Relaxed structures from a DFT study of interstitial B at the metastable form of the coincidence interface of IrAl(110) with O-terminated α-quartz SiO2(0001)

They can include metastable forms and reference structures, such as a clean host or a free molecule. Learned potentials proposed many of the starting structures, and made any amorphous part.

A periodic cell (Al64BIr64), relaxed in r2SCAN:
129
Lattice="11.9744 0 0 0 11.9744 0 0 0 11.9744" pbc="T T T"
B 1.499 0.006 0.006
Ir 3.331 0.007 0.007
Ir 6.072 0.006 0.007
Ir 8.901 0.005 0.006
Ir 11.642 0.004 0.006
Ir 3.023 2.983 0.006
Ir 6.008 3.021 0.006
Ir 8.965 3.021 0.006
Ir 11.95 2.983 0.006
Ir 0.004 5.993 0.006
Ir 2.994 5.992 0.006
Ir 5.987 5.993 0.006
Ir 8.985 5.993 0.006
Ir 3.022 9.003 0.006
Ir 6.007 8.965 0.006
Ir 8.965 8.965 0.006
Ir 11.949 9.003 0.006
Al 4.567 1.537 1.537
Al 7.486 1.508 1.509
Al 10.406 1.536 1.536
Al 1.499 4.489 1.489
Al 4.494 4.5 1.502
Al 7.486 4.508 1.509
Al 10.479 4.5 1.502
Al 1.499 7.497 1.489
Al 4.494 7.486 1.502
Al 7.486 7.478 1.509
Al 10.478 7.486 1.502
Al 4.566 10.45 1.536
Al 10.406 10.449 1.537
Al 7.486 10.477 1.509
Al 1.499 1.571 1.571
Al 1.5 10.415 1.571
Ir 3.024 0.006 2.984
Ir 6.008 0.006 3.022
Ir 8.965 0.006 3.022
Ir 11.948 0.006 2.983
Ir 3.007 3.008 3.009
Ir 6 3.013 3.014
Ir 8.973 3.013 3.014
Ir 11.966 3.008 3.009
Ir 0.005 5.993 2.996
Ir 2.993 5.993 2.996
Ir 5.988 5.993 3.003
Ir 8.985 5.993 3.003
Ir 3.006 8.978 3.009
Ir 5.999 8.973 3.014
Ir 8.973 8.973 3.014
Ir 11.966 8.978 3.009
Al 1.499 1.488 4.489
Al 4.494 1.502 4.501
Al 7.486 1.508 4.509
Al 10.478 1.502 4.501
Al 1.499 4.497 4.497
Al 4.489 4.502 4.502
Al 7.486 4.506 4.506
Al 10.483 4.502 4.502
Al 1.499 7.489 4.497
Al 4.489 7.484 4.502
Al 7.486 7.48 4.506
Al 10.483 7.484 4.502
Al 1.499 10.498 4.489
Al 4.494 10.484 4.501
Al 7.486 10.478 4.509
Al 10.478 10.484 4.501
Ir 0.005 0.006 5.994
Ir 2.993 0.006 5.993
Ir 5.987 0.006 5.993
Ir 8.986 0.006 5.994
Ir 0.005 2.995 5.994
Ir 2.993 2.995 5.994
Ir 5.988 3.003 5.994
Ir 8.985 3.003 5.994
Ir 0.006 5.993 5.994
Ir 2.992 5.993 5.994
Ir 5.986 5.993 5.994
Ir 8.986 5.993 5.994
Ir 0.005 8.99 5.993
Ir 2.993 8.99 5.994
Ir 5.988 8.982 5.994
Ir 8.985 8.982 5.993
Al 1.499 1.488 7.498
Al 4.494 1.502 7.486
Al 7.486 1.508 7.478
Al 10.478 1.502 7.486
Al 1.499 4.497 7.49
Al 4.489 4.502 7.485
Al 7.486 4.506 7.481
Al 10.483 4.502 7.485
Al 1.499 7.489 7.49
Al 4.489 7.484 7.485
Al 7.486 7.48 7.481
Al 10.483 7.484 7.485
Al 1.499 10.498 7.498
Al 4.494 10.484 7.486
Al 7.486 10.477 7.478
Al 10.478 10.484 7.486
Ir 3.024 0.006 9.004
Ir 6.008 0.006 8.965
Ir 8.965 0.006 8.965
Ir 11.948 0.005 9.003
Ir 3.007 3.008 8.978
Ir 6 3.013 8.973
Ir 8.973 3.013 8.973
Ir 11.966 3.008 8.978
Ir 0.005 5.993 8.991
Ir 2.993 5.993 8.991
Ir 5.988 5.993 8.983
Ir 8.985 5.993 8.983
Ir 3.006 8.978 8.978
Ir 5.999 8.973 8.973
Ir 8.973 8.973 8.973
Ir 11.966 8.978 8.978
Al 1.499 1.571 10.416
Al 1.499 10.415 10.416
Al 10.406 10.449 10.45
Al 4.566 1.536 10.45
Al 7.486 1.508 10.478
Al 10.406 1.536 10.451
Al 1.499 4.489 10.498
Al 4.494 4.5 10.485
Al 7.486 4.508 10.478
Al 10.479 4.5 10.485
Al 1.499 7.497 10.498
Al 4.494 7.486 10.485
Al 7.486 7.478 10.478
Al 10.478 7.486 10.485
Al 4.566 10.45 10.451
Al 7.486 10.477 10.478

A periodic cell (Al64BIr64), relaxed in r2SCAN:
129
Lattice="11.9744 0 0 0 11.9744 0 0 0 11.9744" pbc="T T T"
Ir 2.988 0 0
Ir 2.989 2.994 0.001
Ir 5.979 2.996 0
Ir 11.972 2.996 0
Ir 2.989 5.985 0.001
Ir 5.979 5.984 0
Ir 11.972 5.983 0
Ir 2.989 8.98 0
Al 1.488 1.5 1.496
Al 4.49 1.5 1.496
Al 7.491 1.515 1.481
Al 10.46 1.515 1.482
Al 1.495 4.49 1.502
Al 4.483 4.49 1.502
Al 7.476 4.49 1.495
Al 10.475 4.49 1.495
Al 1.488 7.479 1.496
Al 4.49 7.479 1.496
Al 7.491 7.465 1.481
Al 10.46 7.465 1.481
Al 1.47 10.477 1.492
Al 4.507 10.477 1.492
Al 7.493 10.477 1.485
Al 10.459 10.477 1.485
Ir 2.988 0.026 2.966
Ir 6.027 0.031 2.965
Ir 8.976 0.011 2.985
Ir 11.925 0.03 2.965
Ir 2.989 2.994 2.996
Ir 5.986 2.999 2.993
Ir 8.976 3.002 2.993
Ir 11.965 2.999 2.993
Ir 2.989 5.985 2.996
Ir 5.987 5.98 2.993
Ir 8.976 5.978 2.993
Ir 11.965 5.98 2.993
Ir 6.027 8.949 2.964
Ir 11.925 8.948 2.965
Ir 2.989 8.953 2.965
Ir 8.976 8.968 2.984
Al 1.471 1.502 4.493
Al 4.505 1.502 4.493
Al 7.492 1.511 4.493
Al 10.46 1.51 4.493
Al 1.494 4.49 4.493
Al 4.484 4.49 4.493
Al 7.477 4.49 4.493
Al 10.475 4.49 4.493
Al 1.472 7.477 4.493
Al 4.506 7.477 4.493
Al 7.492 7.469 4.493
Al 10.46 7.469 4.493
Al 1.078 10.476 4.493
B 2.989 10.478 4.494
Al 4.9 10.477 4.493
Al 7.546 10.477 4.493
Al 10.406 10.477 4.493
Ir 2.988 0.027 6.021
Ir 6.026 0.031 6.021
Ir 8.976 0.012 6.002
Ir 11.925 0.03 6.022
Ir 2.989 2.995 5.99
Ir 5.986 2.999 5.993
Ir 8.976 3.002 5.994
Ir 11.965 2.999 5.993
Ir 2.989 5.985 5.99
Ir 5.986 5.981 5.993
Ir 8.976 5.978 5.994
Ir 11.965 5.98 5.993
Ir 6.027 8.95 6.021
Ir 11.925 8.949 6.021
Ir 2.988 8.954 6.02
Ir 8.976 8.968 6.002
Al 1.487 1.5 7.49
Al 4.49 1.5 7.49
Al 7.492 1.515 7.505
Al 10.46 1.515 7.505
Al 1.495 4.49 7.485
Al 4.482 4.49 7.484
Al 7.476 4.49 7.491
Al 10.475 4.49 7.491
Al 1.488 7.48 7.49
Al 4.49 7.48 7.49
Al 7.491 7.465 7.505
Al 10.46 7.465 7.505
Al 1.47 10.477 7.494
Al 4.507 10.477 7.494
Al 7.493 10.477 7.501
Al 10.459 10.477 7.501
Ir 2.989 0 8.986
Ir 5.987 0.003 8.99
Ir 8.976 0.003 8.992
Ir 11.965 0.003 8.99
Ir 2.989 2.994 8.985
Ir 5.979 2.996 8.986
Ir 8.976 3 8.99
Ir 11.972 2.996 8.987
Ir 2.989 5.985 8.985
Ir 5.979 5.984 8.986
Ir 8.976 5.98 8.99
Ir 11.972 5.984 8.986
Ir 2.989 8.98 8.986
Ir 5.987 8.977 8.99
Ir 8.976 8.977 8.992
Ir 11.965 8.977 8.99
Al 1.494 1.495 10.48
Al 4.483 1.495 10.48
Al 7.476 1.501 10.48
Al 10.475 1.501 10.48
Al 1.497 4.49 10.48
Al 4.481 4.49 10.48
Al 7.472 4.49 10.48
Al 10.48 4.49 10.48
Al 1.494 7.485 10.48
Al 4.483 7.485 10.48
Al 7.476 7.479 10.48
Al 10.475 7.478 10.48
Al 1.494 10.477 10.48
Al 4.484 10.477 10.48
Al 7.477 10.477 10.48
Al 10.475 10.477 10.48
Ir 5.987 0.003 11.971
Ir 8.976 0.003 11.969
Ir 11.965 0.003 11.971
Ir 8.976 3 11.971
Ir 8.976 5.98 11.971
Ir 5.987 8.977 11.971
Ir 8.976 8.976 11.969
Ir 11.965 8.977 11.971

A periodic cell (Al64BIr64), relaxed in r2SCAN:
129
Lattice="11.9744 0 0 0 11.9744 0 0 0 11.9744" pbc="T T T"
Ir 2.989 -0.001 0.003
Ir 5.984 -0.001 0.003
Ir 8.975 -0.001 0.002
Ir 3.019 2.968 0.003
Ir 5.985 2.994 0.002
Ir 8.974 2.993 0.003
Ir 11.94 2.966 0.003
B 1.493 4.491 0.002
Ir 3.02 6.015 0.003
Ir 5.986 5.988 0.002
Ir 8.974 5.988 0.003
Ir 11.941 6.014 0.003
Ir 2.99 8.983 0.003
Ir 5.985 8.983 0.003
Ir 8.975 8.983 0.002
Ir 11.97 8.982 0.002
Ir 11.97 11.973 0.002
Al 1.493 1.491 1.52
Al 4.489 1.494 1.504
Al 7.48 1.499 1.497
Al 10.47 1.493 1.504
Al 4.493 4.491 1.52
Al 7.48 4.491 1.497
Al 10.466 4.491 1.52
Al 1.492 7.49 1.52
Al 4.49 7.488 1.504
Al 7.48 7.483 1.497
Al 10.47 7.488 1.504
Al 1.492 10.478 1.497
Al 4.484 10.478 1.496
Al 7.48 10.478 1.495
Al 10.476 10.478 1.496
Al 1.492 4.491 1.913
Ir 3.021 2.963 3.04
Ir 5.989 2.991 3
Ir 8.97 2.991 3
Ir 11.938 2.963 3.04
Ir 3.021 6.019 3.04
Ir 5.989 5.991 3
Ir 8.97 5.991 3
Ir 11.939 6.019 3.04
Ir 2.992 8.988 3
Ir 5.986 8.984 2.993
Ir 8.974 8.984 2.993
Ir 11.967 8.988 3
Ir 2.992 11.969 3
Ir 5.986 11.972 2.993
Ir 8.973 11.972 2.993
Ir 11.967 11.969 3
Al 1.492 1.483 4.506
Al 4.504 1.479 4.505
Al 7.48 1.492 4.49
Al 10.455 1.479 4.505
Al 4.5 4.491 4.506
Al 7.48 4.491 4.491
Al 10.459 4.491 4.506
Al 1.492 7.499 4.506
Al 4.504 7.503 4.505
Al 7.48 7.489 4.49
Al 10.455 7.503 4.505
Al 1.492 10.478 4.491
Al 4.49 10.478 4.49
Al 7.48 10.478 4.486
Al 10.469 10.478 4.49
Al 1.493 4.491 4.559
Ir 3.001 2.982 5.989
Ir 5.992 2.99 5.99
Ir 8.968 2.99 5.99
Ir 11.958 2.982 5.99
Ir 3.001 6 5.989
Ir 5.992 5.991 5.99
Ir 8.968 5.991 5.99
Ir 11.958 5.999 5.989
Ir 2.993 8.99 5.99
Ir 5.99 8.988 5.99
Ir 8.97 8.988 5.99
Ir 11.967 8.99 5.99
Ir 2.993 11.966 5.99
Ir 5.989 11.968 5.99
Ir 8.97 11.968 5.99
Ir 11.967 11.966 5.99
Al 1.493 4.491 7.42
Al 1.493 1.483 7.473
Al 4.504 1.479 7.474
Al 7.48 1.492 7.489
Al 10.455 1.478 7.474
Al 4.5 4.491 7.473
Al 7.48 4.491 7.489
Al 10.459 4.491 7.473
Al 1.493 7.499 7.473
Al 4.504 7.503 7.474
Al 7.48 7.489 7.489
Al 10.455 7.503 7.474
Al 1.493 10.478 7.489
Al 4.49 10.478 7.489
Al 7.48 10.478 7.494
Al 10.469 10.478 7.489
Ir 3.021 2.963 8.939
Ir 11.939 2.962 8.939
Ir 3.021 6.019 8.939
Ir 11.939 6.018 8.939
Ir 5.989 2.991 8.979
Ir 8.97 2.991 8.979
Ir 5.989 5.991 8.979
Ir 8.97 5.991 8.979
Ir 2.993 8.987 8.979
Ir 5.986 8.984 8.986
Ir 8.974 8.984 8.986
Ir 11.967 8.987 8.979
Ir 2.992 11.969 8.979
Ir 5.986 11.972 8.986
Ir 8.974 11.972 8.986
Ir 11.967 11.969 8.979
Al 1.493 4.491 10.066
Al 1.493 1.492 10.46
Al 4.489 1.494 10.476
Al 7.48 1.499 10.483
Al 10.47 1.494 10.475
Al 4.493 4.491 10.459
Al 7.48 4.491 10.482
Al 10.466 4.491 10.459
Al 1.492 7.49 10.46
Al 4.49 7.488 10.475
Al 7.48 7.483 10.483
Al 10.47 7.488 10.476
Al 1.493 10.478 10.482
Al 4.484 10.478 10.483
Al 7.48 10.478 10.485
Al 10.476 10.478 10.483

A periodic cell (Al63BIr63O72Si30), relaxed in r2SCAN with the first 38 atoms held:
229
Lattice="0 8.4671 0 -14.9678 0 0 -0.5957 -0.9874 24.3808" pbc="T T T"
Al -13.239 5.797 0.033
Ir -11.657 3.868 0.146
Al -4.309 5.951 0.081
Ir -5.744 3.912 0.221
Ir -14.895 3.961 0.208
Ir -8.651 4.042 0.193
Ir -2.749 4.044 0.239
Ir -8.664 8.09 0.151
Ir -14.698 8.233 0.214
Ir -11.919 8.235 0.2
Ir -2.847 8.153 0.22
Ir -5.692 8.268 0.215
Si -12.256 1.557 21.5
Si -9.775 5.786 21.554
Si -14.774 5.717 21.72
Si -7.332 1.705 21.752
Si -2.222 1.683 21.795
Si -4.748 5.97 21.777
O -13.635 0.93 21.986
O -1.036 4.882 22.315
O -11.019 5.281 22.415
O -5.954 1.797 22.627
O -8.52 5.962 22.594
O -3.39 6.124 22.657
O -8.517 1.455 22.835
O -11.308 1.643 22.833
O -3.344 1.231 22.923
O -0.981 1.627 22.895
O -5.862 5.511 22.922
O -13.757 5.891 22.994
Al -14.227 0.885 23.607
Al -2.142 5.131 23.638
Al -4.931 0.855 23.801
Al -7.631 5.021 23.814
Al -10.921 5.033 24.148
Al -10.831 0.613 24.221
Al -1.972 0.691 24.34
Al -7.91 0.736 24.374
Ir -8.771 1.662 2.147
Al -13.243 3.762 2.09
Al -10.239 3.79 2.128
Ir -11.765 5.902 2.15
Al -10.267 8.014 2.072
Ir -14.775 1.712 2.202
Ir -11.747 1.671 2.176
Ir -5.769 1.687 2.217
Ir -2.783 1.678 2.203
Al -7.255 3.801 2.173
Al -4.264 3.78 2.199
Al -1.302 3.813 2.233
Ir -14.75 5.906 2.187
Ir -8.775 5.917 2.176
Ir -5.774 5.915 2.2
Ir -2.768 5.935 2.249
Al -13.282 8.041 2.214
Al -7.254 8.009 2.167
Al -4.272 8.042 2.23
Al -1.272 8.02 2.151
Al -13.261 1.687 4.245
Al -10.276 1.676 4.212
Al -7.263 1.68 4.246
Al -13.272 5.914 4.231
Al -10.26 5.916 4.218
Al -7.278 5.919 4.242
Al -4.266 1.686 4.289
Al -1.287 1.688 4.27
Ir -14.75 3.794 4.31
Ir -11.765 3.8 4.259
Ir -8.767 3.781 4.261
Ir -5.764 3.8 4.306
Ir -2.783 3.801 4.337
Al -4.27 5.924 4.274
Al -1.268 5.925 4.289
Ir -14.767 8.041 4.307
Ir -11.761 8.013 4.267
Ir -8.773 8.035 4.268
Ir -5.771 8.026 4.311
Ir -2.766 8.034 4.343
Ir -11.75 1.666 6.325
Ir -8.779 1.681 6.337
Ir -11.767 5.907 6.338
Ir -8.768 5.899 6.327
Ir -14.758 1.667 6.391
Ir -5.766 1.68 6.377
Ir -2.771 1.691 6.423
Al -13.258 3.797 6.403
Al -10.27 3.789 6.373
Al -7.266 3.792 6.375
Al -1.264 3.796 6.45
Ir -14.753 5.925 6.384
Ir -5.765 5.91 6.373
Ir -2.77 5.915 6.419
Al -13.264 8.026 6.422
Al -10.276 8.026 6.371
Al -7.272 8.033 6.405
Al -4.25 8.043 6.448
Al -4.269 3.796 6.467
Al -1.285 8.045 6.496
Al -13.184 1.7 8.429
Al -7.297 1.669 8.445
Ir -11.717 3.784 8.419
Al -10.259 5.918 8.417
Ir -8.798 8.036 8.41
Al -10.287 1.672 8.496
Ir -14.739 3.785 8.469
Ir -8.732 3.809 8.456
Ir -5.833 3.811 8.496
Ir -2.77 3.808 8.545
Al -13.278 5.891 8.524
Al -7.292 5.947 8.47
Al -4.275 5.947 8.519
Ir -14.725 8.04 8.537
Ir -11.762 8.02 8.458
Ir -5.77 8.045 8.459
Al -4.281 1.69 8.58
Al -1.334 1.698 8.641
Al -1.24 5.927 8.55
Ir -2.788 8.083 8.56
Ir -8.829 1.565 10.496
Ir -5.868 1.635 10.524
Ir -14.591 1.671 10.455
Ir -11.711 5.764 10.455
Ir -8.806 6.039 10.48
Ir -5.846 5.976 10.488
Al -7.305 -0.407 10.65
Ir -11.711 1.737 10.583
Al -4.408 3.906 10.625
Ir -14.724 5.898 10.606
Ir -2.748 6.014 10.553
Al -10.118 3.823 10.654
Ir -3.019 1.662 10.878
Ir -7.385 3.753 10.877
Ir -13.162 8.009 10.868
Ir -1.119 3.726 11.041
Al -1.116 -0.436 11.144
Al -13.213 3.733 11.22
Al -10.486 7.865 11.227
Al -4.368 7.823 11.346
B -2.514 3.114 12.288
Al -7.256 5.731 12.522
Al -10.127 1.632 12.591
Al -12.873 6.059 12.591
Al -4.795 1.563 12.686
Al -0.346 1.744 12.714
Al -1.924 5.396 12.728
O -10.382 -0.094 13.068
O -0.867 0.058 13.09
O -7.596 4.092 13.111
O -13.107 4.261 13.055
O -4.897 -0.17 13.181
O -2.827 3.877 13.456
O -9.633 2.562 13.927
O -6.927 6.721 13.88
O -12.206 6.698 14.044
O -4.818 2.453 14.149
O -2.007 6.428 14.102
O -14.685 2.42 14.15
Si -8.538 3.641 14.368
Si -5.934 7.842 14.403
Si -11.179 7.853 14.433
Si -13.705 3.643 14.476
Si -1.289 7.795 14.518
Si -3.808 3.492 14.774
O -6.782 0.658 14.906
O -9.29 4.956 14.938
O -11.955 0.673 15.021
O -14.536 4.867 15.127
O -4.498 4.846 15.239
O -2.197 0.428 15.282
O -7.549 3.101 15.53
O -12.543 3.166 15.499
O -15.026 7.415 15.516
O -10.055 7.386 15.498
O -5.024 7.371 15.653
O -2.794 2.929 15.883
Si -7.007 1.707 16.12
Si -9.505 6.007 16.139
Si -12.08 1.773 16.198
Si -14.566 6.034 16.247
Si -4.566 6.008 16.362
Si -2.226 1.526 16.469
O -10.645 1.965 16.908
O -5.63 1.977 16.937
O -13.113 6.25 16.893
O -8.107 6.264 16.914
O -3.124 6.231 17.025
O -8.11 1.13 17.146
O -0.773 1.791 17.086
O -10.596 5.445 17.191
O -13.169 1.277 17.294
O -0.635 5.569 17.408
O -5.614 5.569 17.499
O -3.244 1.035 17.62
Si -9.515 1.372 17.9
Si -12.007 5.688 17.931
Si -14.545 1.453 18.118
Si -7.117 5.714 18.062
Si -2.061 5.757 18.136
Si -4.703 1.469 18.158
O -9.947 -0.065 18.488
O -12.478 4.275 18.546
O -7.577 4.261 18.58
O -5.368 0.179 18.845
O -2.577 4.395 18.848
O -14.921 0.101 18.93
O -9.335 2.411 19.125
O -11.873 6.766 19.123
O -14.421 2.658 19.186
O -4.532 2.654 19.246
O -7.097 6.729 19.327
O -1.964 6.896 19.268
Si -10.866 -0.588 19.71
Si -8.494 3.628 19.749
Si -13.359 3.727 19.782
Si -3.572 3.745 19.942
Si -6.243 -0.545 19.981
Si -0.981 -0.529 20.007
O -11.654 0.669 20.303
O -9.462 4.754 20.346
O -14.152 4.953 20.45
O -4.526 4.851 20.641
O -7.242 0.492 20.691
O -1.946 0.603 20.652
O -12.423 3.045 20.893
O -7.545 3.087 20.948
O -9.98 7.242 20.886
O -2.677 3.042 21.098
O -5.21 7.35 21.101
O -15.185 7.189 21.201

A periodic cell (Al63BIr63O72Si30), relaxed in r2SCAN with the first 38 atoms held:
229
Lattice="0 8.4671 0 -14.9678 0 0 -0.5957 -0.9874 24.3808" pbc="T T T"
Al -13.239 5.797 0.033
Ir -11.657 3.868 0.146
Al -4.309 5.951 0.081
Ir -5.744 3.912 0.221
Ir -14.895 3.961 0.208
Ir -8.651 4.042 0.193
Ir -2.749 4.044 0.239
Ir -8.664 8.09 0.151
Ir -14.698 8.233 0.214
Ir -11.919 8.235 0.2
Ir -2.847 8.153 0.22
Ir -5.692 8.268 0.215
Si -12.256 1.557 21.5
Si -9.775 5.786 21.554
Si -14.774 5.717 21.72
Si -7.332 1.705 21.752
Si -2.222 1.683 21.795
Si -4.748 5.97 21.777
O -13.635 0.93 21.986
O -1.036 4.882 22.315
O -11.019 5.281 22.415
O -5.954 1.797 22.627
O -8.52 5.962 22.594
O -3.39 6.124 22.657
O -8.517 1.455 22.835
O -11.308 1.643 22.833
O -3.344 1.231 22.923
O -0.981 1.627 22.895
O -5.862 5.511 22.922
O -13.757 5.891 22.994
Al -14.227 0.885 23.607
Al -2.142 5.131 23.638
Al -4.931 0.855 23.801
Al -7.631 5.021 23.814
Al -10.921 5.033 24.148
Al -10.831 0.613 24.221
Al -1.972 0.691 24.34
Al -7.91 0.736 24.374
Ir -8.775 1.662 2.147
Al -13.244 3.762 2.089
Al -10.241 3.789 2.129
Ir -11.767 5.901 2.149
Al -10.269 8.014 2.07
Al -1.273 8.018 2.147
Ir -14.774 1.712 2.201
Ir -11.747 1.67 2.177
Ir -5.773 1.686 2.216
Ir -2.785 1.678 2.2
Al -7.258 3.8 2.173
Al -4.266 3.779 2.198
Al -1.302 3.811 2.232
Ir -14.75 5.905 2.187
Ir -8.779 5.916 2.174
Ir -5.778 5.913 2.197
Ir -2.769 5.933 2.247
Al -13.281 8.041 2.21
Al -7.258 8.008 2.162
Al -4.274 8.041 2.225
Al -13.258 1.69 4.242
Al -10.282 1.678 4.219
Al -7.271 1.68 4.243
Al -13.274 5.912 4.231
Al -10.265 5.915 4.216
Al -7.284 5.915 4.236
Al -4.269 1.685 4.283
Al -1.29 1.689 4.265
Ir -14.751 3.793 4.31
Ir -11.768 3.8 4.26
Ir -8.773 3.779 4.262
Ir -5.77 3.797 4.306
Ir -2.786 3.799 4.335
Al -4.273 5.918 4.267
Al -1.269 5.921 4.286
Ir -14.765 8.042 4.301
Ir -11.765 8.014 4.266
Ir -8.778 8.035 4.264
Ir -5.78 8.023 4.301
Ir -2.767 8.031 4.332
Ir -11.763 1.672 6.337
Ir -8.784 1.68 6.342
Ir -11.771 5.906 6.336
Ir -8.776 5.895 6.321
Ir -14.753 1.675 6.39
Ir -5.776 1.675 6.372
Ir -2.774 1.679 6.412
Al -13.258 3.799 6.41
Al -10.279 3.787 6.379
Al -7.272 3.787 6.379
Al -1.275 3.797 6.444
Ir -14.752 5.921 6.383
Ir -5.776 5.904 6.366
Ir -2.776 5.908 6.407
Al -13.266 8.028 6.42
Al -10.281 8.029 6.359
Al -7.283 8.032 6.394
Al -4.282 8.033 6.401
Al -4.276 3.791 6.459
Al -1.254 8.037 6.46
Ir -11.728 3.793 8.434
Al -10.261 5.917 8.412
Ir -11.753 8.022 8.43
Ir -8.806 8.036 8.399
Ir -5.779 8.033 8.44
Al -13.214 1.703 8.478
Al -10.301 1.674 8.5
Al -7.29 1.668 8.465
Al -4.291 1.684 8.544
Ir -14.755 3.823 8.472
Ir -8.739 3.799 8.46
Ir -5.836 3.803 8.503
Al -13.276 5.902 8.539
Al -7.309 5.939 8.45
Al -4.288 5.921 8.507
Ir -14.699 8.035 8.526
Ir -2.786 8.048 8.46
Al -1.258 1.685 8.59
Ir -2.78 3.793 8.561
Al -1.256 5.935 8.564
Ir -8.843 1.565 10.496
Ir -5.797 1.633 10.537
Ir -14.596 1.754 10.51
Ir -11.7 5.801 10.456
Ir -5.88 5.932 10.475
Ir -8.805 6.024 10.475
Al -7.343 -0.401 10.596
Ir -11.713 1.777 10.608
Ir -14.739 5.901 10.637
Ir -2.812 6.058 10.578
Ir -2.884 1.507 10.694
Al -10.115 3.84 10.661
Al -4.358 3.878 10.673
B -2.643 8.028 10.657
Ir -13.094 -0.404 10.874
Ir -7.391 3.736 10.889
Ir -1.223 3.748 10.895
Al -10.426 7.882 11.247
Al -13.202 3.771 11.25
Al -4.714 7.807 11.449
Al -0.518 -0.316 11.603
Al -7.27 5.765 12.525
Al -10.082 1.657 12.611
Al -12.862 6.118 12.599
Al -4.604 1.641 12.655
Al -1.901 5.243 12.79
Al -1.057 2.306 12.911
O -13.07 4.319 13.048
O -10.35 -0.067 13.081
O -7.576 4.128 13.126
O -4.869 -0.093 13.21
O -0.945 0.367 13.24
O -2.252 3.753 13.778
O -6.928 6.816 13.839
O -9.593 2.581 13.953
O -1.932 6.538 13.958
O -14.754 2.567 14.065
O -4.543 2.55 14.085
O -12.18 6.731 14.053
Si -11.161 -0.577 14.442
Si -5.931 -0.558 14.417
Si -8.513 3.678 14.388
Si -13.723 3.706 14.452
Si -1.328 -0.574 14.555
Si -3.52 3.535 14.804
O -6.742 0.745 14.909
O -9.281 4.993 14.935
O -11.943 0.709 15.014
O -4.284 4.911 15.15
O -14.491 4.982 15.086
O -2.304 0.429 15.375
O -12.593 3.181 15.492
O -10.04 7.425 15.512
O -7.516 3.164 15.557
O -5.041 7.375 15.649
O -15.072 7.489 15.556
Si -6.992 1.761 16.146
O -2.866 2.918 16.14
Si -9.513 6.034 16.145
Si -12.094 1.803 16.193
Si -14.582 6.097 16.246
Si -4.537 6.001 16.317
Si -2.269 1.491 16.599
O -10.659 2.003 16.907
O -13.142 6.311 16.926
O -8.122 6.276 16.934
O -5.615 1.984 16.966
O -8.123 1.169 17.133
O -0.778 1.72 17.13
O -3.153 6.281 17.079
O -10.627 5.465 17.167
O -13.161 1.282 17.299
O -5.633 5.492 17.385
O -0.66 5.569 17.374
O -3.25 0.964 17.761
Si -9.529 1.394 17.891
Si -12.026 5.711 17.931
Si -7.099 5.685 18.032
Si -14.526 1.436 18.143
Si -2.064 5.767 18.144
Si -4.718 1.471 18.205
O -9.953 -0.049 18.476
O -12.491 4.291 18.537
O -7.577 4.241 18.562
O -5.428 0.201 18.87
O -2.571 4.405 18.862
O -14.865 0.089 18.976
O -9.349 2.416 19.13
O -11.863 6.768 19.137
O -14.418 2.66 19.19
O -4.547 2.668 19.276
O -7.044 6.679 19.315
O -1.926 6.891 19.284
Si -10.855 -0.581 19.709
Si -8.492 3.627 19.742
Si -13.359 3.734 19.78
Si -3.568 3.753 19.95
Si -6.263 -0.562 20
Si -0.959 -0.527 20.026
O -11.646 0.671 20.307
O -9.45 4.755 20.348
O -14.152 4.961 20.447
O -4.526 4.86 20.638
O -7.273 0.458 20.722
O -1.934 0.609 20.652
O -12.423 3.046 20.889
O -7.535 3.077 20.933
O -9.967 7.243 20.881
O -2.675 3.046 21.106
O -5.212 7.356 21.115
O -15.185 7.198 21.237
